Relaxed structures from a DFT study of W substituting for Co at the Σ11 (113)[1-10] symmetric tilt grain boundary in fluorite CoSi2

They can include metastable forms and reference structures, such as a clean host or a free molecule. Learned potentials proposed many of the starting structures, and made any amorphous part.

A bicrystal and its third vector (Co59Si120W), relaxed in r2SCAN:
180
Lattice="9.3966 6.233 0.0032 -5.638 6.233 0.0045 -0.002 0.0156 24.2358" pbc="T T T"
Si -1.751 3.028 0.035
Si 1.751 2.998 0.039
Si 3.632 9.231 0.039
Si 0.127 9.262 0.042
Si -3.773 4.719 1.102
Si 3.742 4.723 1.104
Si 0.013 4.786 1.131
Si 1.892 11.017 1.14
Si -1.889 6.444 1.39
Si 5.627 6.446 1.38
Si 0.01 0.155 1.488
Si 1.886 6.389 1.496
Co -1.871 4.111 2.03
Co 5.643 4.113 2.03
Co 1.869 4.045 2.055
Co 3.749 10.278 2.056
Si 1.883 1.768 2.293
Si -0.003 8.036 2.294
Si 3.761 8 2.293
Si 7.517 8.034 2.291
Si -0.012 3.496 3.294
Si 3.768 3.489 3.274
Si 1.866 9.73 3.298
Si 5.649 9.724 3.277
Co 0 1.217 3.484
Co -1.874 7.443 3.462
Co 5.643 7.442 3.453
Co 1.874 7.451 3.49
Si 1.872 5.198 4.045
Si 3.759 11.43 4.048
Si -1.877 5.204 4.053
Si 5.637 5.203 4.053
Si -3.751 6.884 4.739
Si 3.765 6.88 4.726
Si -0.007 6.898 4.76
Si 7.514 6.899 4.752
Co -3.754 4.631 5.249
Co 3.751 4.628 5.243
Co -0.003 4.643 5.266
Co 1.879 10.874 5.266
Si 5.643 8.559 5.545
Si -0.002 2.335 5.554
Si -1.878 8.559 5.556
Si 1.869 8.566 5.557
Si 1.878 4.058 6.438
Si 5.633 4.058 6.426
Si 3.761 10.289 6.426
Si -1.879 4.076 6.454
Co 1.881 1.75 6.744
Co 3.757 7.983 6.725
Co -0.005 8.003 6.782
Co 7.518 8.009 6.769
Si -3.761 5.743 7.243
Si 3.735 5.741 7.23
Si 0.002 5.745 7.261
Si 7.52 5.751 7.251
Si 1.885 7.418 7.944
Si -0.002 1.207 7.964
Si -1.884 7.442 7.982
Si 5.637 7.443 7.956
Co -1.885 5.214 8.526
Co 1.881 5.177 8.521
Co 5.611 5.198 8.465
Co 3.765 11.412 8.495
Si -1.879 2.915 8.741
Si 1.9 2.871 8.688
Si 3.763 9.096 8.669
Si -0.008 9.137 8.762
Si 1.802 10.818 9.609
Si -3.692 4.621 9.695
Si 3.831 4.609 9.686
Si -0.069 4.664 9.697
Co 0.042 2.401 9.991
Co 1.915 8.519 9.983
Co 5.62 8.566 9.997
Co -1.899 8.539 10.055
Si -0.012 0.098 10.435
Si 5.639 6.221 10.524
Si 1.867 6.284 10.527
Si -1.887 6.169 10.639
Co 3.765 10.202 10.75
Co 1.891 4.027 10.801
Si 1.865 1.58 10.979
Si 3.777 7.798 10.967
Si 0.013 7.937 10.983
Si 7.528 7.999 10.966
W 7.582 5.602 12.048
Co 0.052 5.663 12.038
Si 0.073 3.281 12.145
Co -3.855 5.634 12.099
Co 3.67 5.638 12.111
Si 5.548 9.497 12.139
Si 3.642 3.255 12.156
Si 1.915 9.354 12.162
Si 0.017 7.765 13.233
Si 7.517 7.864 13.243
Si 1.852 1.532 13.255
Si 3.754 7.739 13.259
Si -1.893 6.073 13.5
Si 1.872 6.088 13.605
Si 5.626 6.119 13.64
Si 3.755 12.417 13.735
Co 0.01 2.283 14.202
Co -1.883 8.405 14.151
Co 1.89 8.371 14.224
Co 5.613 8.472 14.179
Si -3.778 4.522 14.427
Si -0.007 4.547 14.414
Si 3.767 4.479 14.431
Si 1.878 10.688 14.467
Si -1.898 2.807 15.425
Si 1.905 2.793 15.433
Si -0.006 9.016 15.416
Si 3.747 9.035 15.439
Co -1.889 5.089 15.582
Co 1.887 5.062 15.627
Co 5.619 5.061 15.65
Co 3.766 11.31 15.689
Si -0.01 1.102 16.192
Si -1.882 7.326 16.193
Si 1.878 7.304 16.23
Si 5.636 7.32 16.185
Si -3.745 5.629 16.904
Si -0.01 5.631 16.863
Si 3.753 5.616 16.912
Si 7.501 5.639 16.88
Co 1.879 1.65 17.4
Co -0.007 7.884 17.403
Co 3.758 7.872 17.409
Co 7.508 7.896 17.395
Si 5.626 3.948 17.718
Si -1.887 3.969 17.688
Si 1.882 3.953 17.704
Si 3.761 10.174 17.726
Si -0.006 2.227 18.577
Si -1.882 8.454 18.597
Si 1.873 8.462 18.588
Si 5.636 8.455 18.594
Co -3.754 4.519 18.923
Co -0.006 4.537 18.871
Co 3.749 4.516 18.933
Co 1.875 10.769 18.891
Si -3.769 6.777 19.4
Si 0.002 6.78 19.4
Si 3.749 6.772 19.405
Si 7.52 6.781 19.389
Si -1.873 5.09 20.107
Si 1.864 5.089 20.109
Si 5.638 5.089 20.109
Si 3.752 11.323 20.106
Co -0.004 1.106 20.652
Co -1.882 7.325 20.661
Co 1.874 7.339 20.661
Co 5.637 7.326 20.658
Si -0.012 3.421 20.821
Si 1.868 9.653 20.834
Si 3.759 3.38 20.898
Si 5.642 9.615 20.895
Si 1.946 1.656 21.832
Si 3.825 7.889 21.833
Si 7.436 7.913 21.847
Si -0.084 7.911 21.856
Co 3.724 10.172 22.15
Co 1.842 3.938 22.151
Co -1.856 3.992 22.163
Co 5.659 3.993 22.167
Si 1.897 6.22 22.633
Si 3.779 12.452 22.636
Si -1.896 6.362 22.766
Si 5.622 6.361 22.76
Co -0.008 2.257 22.922
Co 1.872 8.495 22.93
Si -3.769 4.558 23.107
Si 3.745 4.561 23.108
Si -0.005 4.728 23.103
Si 1.875 10.961 23.109
Co -3.836 6.858 24.17
Co 0.055 6.921 24.215
Co 3.677 6.859 24.161
Co 7.572 6.917 24.213

A bicrystal and its third vector (Co29Si60W), relaxed in r2SCAN:
90
Lattice="7.5173 0 -0.0001 1.8793 6.233 0.0084 -0.0005 0.0326 24.3079" pbc="T T T"
Si 1.754 2.987 0.041
Si 5.772 3.017 0.04
Si 3.745 4.71 1.105
Si 7.534 4.774 1.136
Si 3.751 0.201 1.383
Si 7.53 0.146 1.495
Co 5.648 4.101 2.031
Co 1.872 4.034 2.057
Si 1.885 1.758 2.298
Si 5.639 1.791 2.294
Si 3.773 3.479 3.276
Si 7.508 3.489 3.3
Co 3.767 1.198 3.456
Co 7.517 1.208 3.49
Si 1.878 5.189 4.048
Si 5.644 5.193 4.055
Si 1.89 0.638 4.733
Si 5.636 0.659 4.761
Co 3.762 4.618 5.246
Co 7.518 4.635 5.271
Si 3.769 2.316 5.549
Si 7.515 2.325 5.558
Si 1.883 4.042 6.427
Si 5.637 4.063 6.448
Co 1.888 1.737 6.737
Co 5.641 1.769 6.782
Si 3.752 5.732 7.234
Si 7.519 5.739 7.265
Si 3.765 1.207 7.984
Si 7.523 1.188 7.956
Co 1.898 5.159 8.496
Co 5.612 5.207 8.507
Si 1.909 2.856 8.677
Si 5.635 2.904 8.763
Si 7.451 4.623 9.617
Si 3.821 4.603 9.687
Co 3.746 2.322 10.049
Co 7.575 2.356 9.969
Si 7.517 0.09 10.422
Si 5.619 6.191 10.614
Co 1.882 3.962 10.767
Si 1.876 1.565 11.001
Si 5.666 1.737 10.986
W 7.632 5.61 12.083
Si 7.492 3.152 12.187
Si 3.633 3.285 12.18
Co 3.49 5.666 12.153
Si 1.849 1.545 13.299
Si 5.654 1.628 13.288
Si 5.605 6.115 13.626
Si 1.867 6.182 13.83
Co 3.737 2.242 14.2
Co 7.535 2.233 14.302
Si 3.747 4.527 14.496
Si 7.534 4.521 14.523
Si 1.892 2.831 15.503
Si 5.619 2.822 15.48
Co 5.622 5.101 15.686
Co 1.91 5.092 15.78
Si 3.763 1.119 16.235
Si 7.517 1.112 16.293
Si 7.506 5.659 16.943
Si 3.778 5.648 16.997
Co 1.891 1.667 17.472
Co 5.63 1.685 17.46
Si 1.891 3.96 17.806
Si 5.633 3.983 17.774
Si 7.516 2.252 18.649
Si 3.765 2.247 18.663
Co 3.767 4.54 19.013
Co 7.515 4.558 18.954
Si 1.877 0.565 19.471
Si 5.645 0.572 19.456
Si 1.874 5.112 20.18
Si 5.649 5.113 20.185
Co 3.763 1.116 20.728
Co 7.519 1.13 20.725
Si 7.511 3.443 20.899
Si 3.77 3.401 20.973
Si 1.952 1.677 21.905
Si 5.562 1.703 21.919
Co 1.85 3.96 22.223
Co 5.667 4.016 22.242
Si 1.905 6.242 22.702
Si 3.751 0.15 22.832
Co 7.516 2.281 22.997
Si 3.753 4.583 23.182
Si 7.521 4.749 23.179
Co 1.806 0.65 24.235
Co 5.702 0.708 24.282
